Relaxed point defects in Cu2CdSnSe3S (Cm)

Each is one defect in a periodic cell, named by the atoms that it adds and removes. Nearby atoms may have rearranged, and its site needn't be the most stable one. Unless it was free, the lattice is the bulk crystal's, which may come from another functional.

One interstitial Ni atom (Cd6Cu12NiS6Se18Sn6, charge +3, atomic moments summing to 0.9 μB), relaxed in r2SCAN:
49
Lattice="4.052 -8.1832 -5.6634 4.1202 -8.1832 5.6595 -8.1722 -8.1832 0.0039" pbc="T T T"
S 4.064 -8.26 -4.553
S -0.094 -12.299 -4.455
Cd -2.091 -16.316 -2.89
Sn -2.047 -12.262 -2.939
Cd 1.954 -12.257 -2.94
Sn 1.971 -8.132 -2.676
Se 6.166 -14.288 -1.368
Se -6.077 -10.228 -1.377
Se -2.037 -18.435 -1.297
Se 2.03 -18.383 -1.329
Se 2.095 -14.363 -1.327
Se -2.027 -14.244 -1.292
Se -2.006 -10.264 -1.318
Se -2.035 -6.081 -1.297
Se 2.062 -10.221 -1.242
Se 2.047 -6.09 -1.182
Cu 0.081 -22.695 -0.096
Cu 4.083 -18.604 -0.074
Cu 0.068 -1.969 -0.099
Cu 0.008 -18.339 -0.005
Cu 0.052 -14.453 -0.042
Cu 4.139 -14.334 -0.019
Cu -4.042 -14.192 0.045
Cu 4.125 -10.393 0.029
Cu -4.059 -10.323 -0.05
Cu 0 -10.153 0.023
Cu -0.029 -6.227 0.042
Cu -4.086 -6.04 -0.005
Ni 6.202 -15.777 0.597
Se 0.085 -20.514 1.098
Se 4.069 -16.492 1.148
Se -4.023 -16.387 1.116
Se 0.066 -12.319 1.12
Se -4.05 -8.197 1.133
Se 0.029 -4.073 1.129
S -0.082 -16.382 1.158
S 4.027 -12.348 1.175
S -4.147 -12.239 1.186
S -0.105 -8.195 1.182
Cd 1.98 -8.203 2.637
Sn -2.015 -16.375 2.709
Cd -2.082 -12.251 2.681
Sn 2.086 -12.284 2.711
Cd 6.11 -12.329 2.651
Sn -6.1 -12.186 2.689
Sn -2.028 -8.186 2.732
Cd 1.845 -16.337 2.79
Se -1.959 -14.356 4.298
Se 2.097 -10.271 4.313

One interstitial C atom (CCd6Cu12S6Se18Sn6, charge +2), loosely relaxed in r2SCAN:
49
Lattice="4.052 -8.1832 -5.6634 4.1202 -8.1832 5.6595 -8.1722 -8.1832 0.0039" pbc="T T T"
C -4.03 -15.808 -4.688
S -0.07 -12.269 -4.494
S 3.926 -9.069 -4.144
Cd 1.947 -12.313 -2.971
Sn -2.013 -12.22 -2.986
Cd -1.754 -16.302 -2.791
Sn 1.059 -8.159 -2.169
Se -6.021 -10.167 -1.351
Se -2.019 -10.201 -1.397
Se -1.996 -6.108 -1.395
Se 2.314 -6.109 -1.362
Se -2.031 -18.471 -1.342
Se 2.067 -18.309 -1.328
Se 2.111 -14.348 -1.295
Se 6.211 -14.255 -1.26
Se -2.053 -14.182 -1.331
Se 2.218 -10.254 -1.305
Cu 0.158 -6.359 -0.256
Cu 0.075 -10.033 -0.17
Cu 0.077 -2.366 -0.222
Cu -0.004 -18.192 -0.051
Cu 0.009 -14.321 -0.102
Cu 0.171 -22.491 -0.022
Cu 4.087 -18.515 -0.027
Cu -4.011 -10.309 -0.028
Cu -4.003 -5.997 -0.018
Cu 4.135 -14.236 0.058
Cu 4.189 -10.319 0.055
Cu -3.979 -14.194 0.158
Se 0.098 -20.323 1.074
Se 4.118 -16.392 1.138
S -0.19 -16.265 1.1
Se 0.083 -12.192 1.069
Se -3.918 -8.159 1.088
Se 0.082 -4.318 1.146
Se -4.027 -16.363 1.16
S 4.041 -12.273 1.189
S -4.115 -12.215 1.193
S 0.023 -8.178 1.198
Cd 1.828 -16.335 2.545
Cd 6.122 -12.248 2.635
Sn -6.035 -12.309 2.724
Sn 2.084 -12.261 2.683
Cd -2.025 -12.17 2.659
Sn -1.916 -8.138 2.724
Sn -2.022 -16.308 2.75
Cd 2.047 -8.15 2.764
Se -1.883 -14.258 4.28
Se 2.088 -10.287 4.333

One interstitial C atom (CCd6Cu12S6Se18Sn6, charge +4), loosely relaxed in r2SCAN:
49
Lattice="4.052 -8.1832 -5.6634 4.1202 -8.1832 5.6595 -8.1722 -8.1832 0.0039" pbc="T T T"
S 3.99 -8.205 -4.454
S -0.105 -12.29 -4.406
Cd -2.18 -16.384 -2.859
Sn -2.067 -12.311 -2.891
Cd 1.965 -12.196 -2.906
Sn 6.042 -12.162 -2.883
Sn 2.119 -8.236 -2.845
Se 2.034 -18.404 -1.362
Se 2.061 -14.386 -1.395
Se 6.221 -14.211 -1.317
Se -2.048 -10.28 -1.339
Se -6.032 -10.205 -1.328
Se 2.028 -6.219 -1.252
Se -2.069 -6.14 -1.291
Se -2.069 -14.286 -1.241
Se 2.183 -10.199 -1.207
Se -2.118 -18.427 -1.145
Cu 4.11 -14.401 -0.167
Cu -4.149 -13.721 -0.227
Cu 0.058 -14.44 -0.063
Cu 0.038 -10.189 -0.112
Cu 0.019 -18.35 -0.014
Cu -4.041 -10.344 0.011
Cu -0.03 -6.256 -0.016
Cu 0.023 -22.622 0.062
Cu -4.099 -6.006 0.052
Cu 0.123 -1.938 0.091
Cu 3.685 -18.516 0.278
Cu 4.204 -10.469 0.508
Se 0.055 -20.48 1.137
S 0.096 -16.381 1.097
Se 4.284 -16.428 1.109
Se 0.032 -12.302 1.065
S -0.249 -8.255 1.055
Se -4.155 -8.195 1.14
Se 0.011 -4.102 1.094
S 4.045 -12.61 1.177
S -4.176 -12.184 1.329
Se -4.001 -16.396 1.549
C 4.06 -9.906 2.417
Sn 2.042 -12.499 2.623
Cd 2.141 -16.399 2.668
Cd -2.04 -12.334 2.72
Cd 6.108 -12.345 2.726
Sn -2.121 -8.213 2.694
Cd 1.505 -7.852 2.698
Sn -1.608 -16.314 2.848
Se 2.652 -10.142 3.699
Se -1.997 -14.346 4.431

One interstitial C atom (CCd6Cu12S6Se18Sn6), loosely relaxed in r2SCAN:
49
Lattice="4.052 -8.1832 -5.6634 4.1202 -8.1832 5.6595 -8.1722 -8.1832 0.0039" pbc="T T T"
S -0.092 -12.258 -4.472
C 3.679 -7.801 -4.308
S 4.552 -9.201 -4.093
Sn 1.943 -7.995 -2.99
Sn -2.022 -12.257 -2.946
Cd 1.962 -12.155 -2.941
Cd -1.651 -16.365 -2.725
Se 2.016 -14.3 -1.357
Se -6.024 -10.195 -1.438
Se 2.043 -10.049 -1.379
Se 2.071 -18.322 -1.336
Se 6.119 -14.277 -1.28
Se -2.095 -14.228 -1.299
Se -2.02 -10.278 -1.314
Se -2.085 -6.079 -1.31
Se 1.963 -6.043 -1.323
Se -1.975 -18.511 -1.204
Cu 0.111 -2.353 -0.212
Cu -0.028 -14.388 -0.064
Cu 4.055 -10.283 -0.084
Cu -0.057 -6.361 -0.061
Cu 4.094 -18.508 -0.024
Cu 0.064 -18.21 0.046
Cu -4.187 -14.179 -0.002
Cu 4.026 -14.175 -0.008
Cu -4.078 -10.35 -0.026
Cu 0.03 -10.131 -0.035
Cu -4.161 -5.988 -0.021
Cu -0.169 -22.683 0.218
Se 0.111 -20.415 1.082
Se -4.03 -16.338 1.104
Se 4.009 -16.336 1.098
S 3.982 -12.22 1.141
Se -3.883 -8.172 1.078
S -0.088 -16.288 1.205
S -4.151 -12.258 1.214
Se 0.046 -12.267 1.155
S 0.016 -8.236 1.196
Se 0.052 -4.298 1.186
Cd 6.094 -12.251 2.577
Cd 1.948 -16.364 2.738
Sn -2.03 -16.301 2.728
Sn 2.089 -12.277 2.72
Cd 2.064 -8.163 2.731
Sn -1.898 -8.135 2.723
Sn -6.074 -12.282 2.767
Cd -2.091 -12.285 2.76
Se -2.11 -14.373 4.415
Se 2.112 -10.277 4.354

One interstitial C atom (CCd6Cu12S6Se18Sn6, charge -2), loosely relaxed in r2SCAN:
49
Lattice="4.052 -8.1832 -5.6634 4.1202 -8.1832 5.6595 -8.1722 -8.1832 0.0039" pbc="T T T"
S -4.174 -16.191 -4.58
S -0.028 -12.234 -4.345
Cd -2.148 -16.419 -3.151
Cd -5.998 -12.389 -2.765
Sn 2.219 -8.602 -2.825
Cd 1.998 -12.279 -2.743
Sn -1.92 -12.211 -2.723
Se -2.149 -5.836 -1.504
Se -2.156 -14.429 -1.408
Se -2.032 -18.401 -1.343
Se 2.105 -18.432 -1.311
Se 6.171 -14.173 -1.306
Se -6.086 -10.181 -1.259
Se 2.011 -6.342 -1.311
Se 2.055 -14.46 -1.184
Se -1.908 -10.085 -1.185
Se 1.84 -10.66 -0.64
Cu -0.106 -5.914 -0.269
Cu -0.078 -14.815 -0.158
Cu 0.049 -22.444 -0.055
Cu 0.028 -18.385 -0.018
Cu -4.164 -14.237 0.023
Cu 4.148 -10.403 0.014
Cu -4.013 -10.289 -0.026
Cu -4.07 -5.906 0.018
Cu 0.013 -1.816 0.037
Cu 4.112 -18.483 0.095
Cu 4.151 -14.202 0.086
Se -0.477 -12.641 0.695
Cu -0.175 -9.678 0.673
C 0.871 -11.299 1.012
Se -3.951 -8.108 1.126
Se -4.007 -16.39 1.173
Se 4.227 -16.333 1.212
S -4.216 -12.251 1.171
Se -0.039 -3.93 1.176
Se 0.206 -20.427 1.265
S -0.033 -16.535 1.276
S 4.33 -12.292 1.304
S -0.1 -7.592 1.298
Sn 2.215 -11.96 2.553
Cd 2.093 -16.255 2.73
Cd -2.116 -12.269 2.666
Cd 1.993 -8.097 2.729
Sn 2.032 -4.037 2.703
Sn -1.984 -16.388 2.771
Sn -1.966 -8.187 2.787
Se -1.96 -14.331 4.326
Se 2.102 -10.148 4.392

One interstitial C atom (CCd6Cu12S6Se18Sn6, charge -1, atomic moments summing to 0.7 μB), loosely relaxed in r2SCAN:
49
Lattice="4.052 -8.1832 -5.6634 4.1202 -8.1832 5.6595 -8.1722 -8.1832 0.0039" pbc="T T T"
S -4.193 -16.199 -4.566
S -0.042 -12.206 -4.396
Cd -2.159 -16.39 -3.145
Sn 2.022 -16.332 -2.843
Cd 1.971 -12.266 -2.814
Sn -1.954 -12.213 -2.826
Sn 2.212 -8.589 -2.824
Cd -5.964 -12.411 -2.714
Se -2.114 -5.869 -1.456
Se -2.169 -14.366 -1.428
Se -2.025 -18.377 -1.35
Se 2.09 -18.373 -1.284
Se 6.134 -14.168 -1.306
Se -6.089 -10.175 -1.252
Se -1.989 -10.101 -1.308
Se 1.99 -6.369 -1.277
Se 2.084 -14.397 -1.194
Se 1.904 -10.713 -0.621
Cu -0.09 -14.738 -0.244
Cu 0.01 -22.455 -0.063
Cu -0.107 -6.078 -0.134
Cu 0.005 -18.305 0.023
Cu -4.175 -14.19 0.008
Cu -4.025 -10.29 -0.026
Cu -4.073 -5.916 0.02
Cu 4.116 -18.433 0.084
Cu 4.146 -14.146 0.144
Cu 4.195 -10.345 0.062
Cu 0.03 -1.833 0.063
Cu -0.189 -9.92 0.411
Se -0.477 -12.555 0.753
C 1.026 -11.438 1.011
Se -3.962 -8.108 1.115
Se 0.159 -20.404 1.215
Se -4.011 -16.343 1.164
Se 4.246 -16.301 1.203
S -4.192 -12.233 1.188
Se -0.019 -3.986 1.166
S -0.059 -16.42 1.258
S 4.373 -12.248 1.335
S -0.114 -7.894 1.305
Sn 2.311 -11.991 2.644
Cd 2.091 -16.212 2.664
Sn -6.129 -12.211 2.72
Sn -2 -16.379 2.778
Cd -2.159 -12.259 2.764
Cd 2.014 -8.099 2.753
Se -1.972 -14.342 4.354
Se 2.115 -10.151 4.413

One interstitial C atom (CCd6Cu12S6Se18Sn6, charge +1, atomic moments summing to 0.8 μB), loosely relaxed in r2SCAN:
49
Lattice="4.052 -8.1832 -5.6634 4.1202 -8.1832 5.6595 -8.1722 -8.1832 0.0039" pbc="T T T"
S -0.097 -12.267 -4.472
C 3.687 -7.746 -4.331
S -3.6 -17.286 -4.219
Sn 1.941 -7.982 -2.956
Sn -2.015 -12.248 -2.934
Cd 1.943 -12.18 -2.931
Cd -1.599 -16.345 -2.641
Se -5.993 -10.2 -1.414
Se 2.041 -10.046 -1.384
Se 2.063 -18.329 -1.324
Se 2.012 -14.314 -1.347
Se 6.072 -14.284 -1.31
Se -2.093 -14.209 -1.276
Se -2.008 -10.263 -1.319
Se -2.087 -6.085 -1.311
Se 1.966 -6.046 -1.308
Se -1.994 -18.519 -1.212
Cu 0.102 -2.331 -0.269
Cu 4.041 -10.293 -0.091
Cu 4.085 -18.522 -0.029
Cu 0.052 -18.234 0.042
Cu -0.021 -14.401 -0.043
Cu -4.185 -14.189 0.003
Cu 4.006 -14.198 0.007
Cu -4.036 -10.36 -0.002
Cu 0.03 -10.142 -0.015
Cu -0.067 -6.329 -0.036
Cu -4.167 -5.999 -0.015
Cu -0.185 -22.652 0.147
Se 0.093 -20.43 1.116
Se 4.068 -16.352 1.098
Se -4.023 -16.349 1.099
S 3.976 -12.232 1.135
Se -3.91 -8.18 1.096
S -0.083 -16.308 1.21
S -4.129 -12.272 1.219
Se 0.044 -12.271 1.155
S 0.004 -8.228 1.193
Se 0.056 -4.247 1.188
Cd 6.062 -12.246 2.592
Cd 1.97 -16.359 2.72
Sn -2.029 -16.315 2.725
Sn 2.084 -12.289 2.714
Cd 2.062 -8.177 2.71
Sn -1.905 -8.146 2.727
Sn -6.049 -12.283 2.753
Cd -2.076 -12.288 2.774
Se 2.09 -10.282 4.338
Se -2.111 -14.388 4.419

One interstitial C atom (CCd6Cu12S6Se18Sn6, charge +3, atomic moments summing to 0.6 μB), loosely relaxed in r2SCAN:
49
Lattice="4.052 -8.1832 -5.6634 4.1202 -8.1832 5.6595 -8.1722 -8.1832 0.0039" pbc="T T T"
S 4.001 -8.241 -4.46
S -0.081 -12.317 -4.396
Sn -2.107 -20.323 -2.892
Cd -2.166 -16.39 -2.88
Sn -2.041 -12.305 -2.884
Cd 1.993 -12.244 -2.892
Sn 2.128 -8.234 -2.861
Se 2.044 -18.403 -1.339
Se 2.059 -14.398 -1.339
Se -2.064 -14.301 -1.257
Se 6.277 -14.156 -1.291
Se -2.005 -10.282 -1.324
Se -6.009 -10.24 -1.299
Se 2.003 -6.224 -1.257
Se -2.069 -6.144 -1.272
Se 2.156 -10.207 -1.214
Se -2.094 -18.418 -1.144
Cu -4.146 -13.777 -0.272
Cu 4.15 -14.38 -0.165
Cu 0.041 -10.177 -0.087
Cu 0.037 -18.359 0.004
Cu 0.01 -14.448 -0.028
Cu -3.994 -10.359 0.011
Cu -0.051 -6.271 0.036
Cu -4.093 -6.042 0.047
Cu 0.112 -1.944 -0.015
Cu 0.075 -22.661 0.102
Cu 3.694 -18.538 0.33
Cu 4.117 -10.466 0.41
Se 4.269 -16.428 1.109
Se 0.024 -12.305 1.077
S -0.248 -8.264 1.098
Se 0.019 -4.099 1.105
Se 0.084 -20.503 1.156
S 0.05 -16.387 1.152
S 4.06 -12.597 1.197
Se -4.122 -8.221 1.169
S -4.174 -12.212 1.299
Se -4.007 -16.27 1.479
C 3.834 -9.811 2.193
Sn 2.042 -12.507 2.622
Cd 2.128 -16.402 2.681
Cd -2.063 -12.318 2.722
Cd 6.136 -12.333 2.738
Sn -2.119 -8.209 2.734
Cd 1.509 -7.734 2.695
Sn -1.665 -16.354 2.885
Se 2.647 -10.117 3.671
Se -1.977 -14.342 4.409
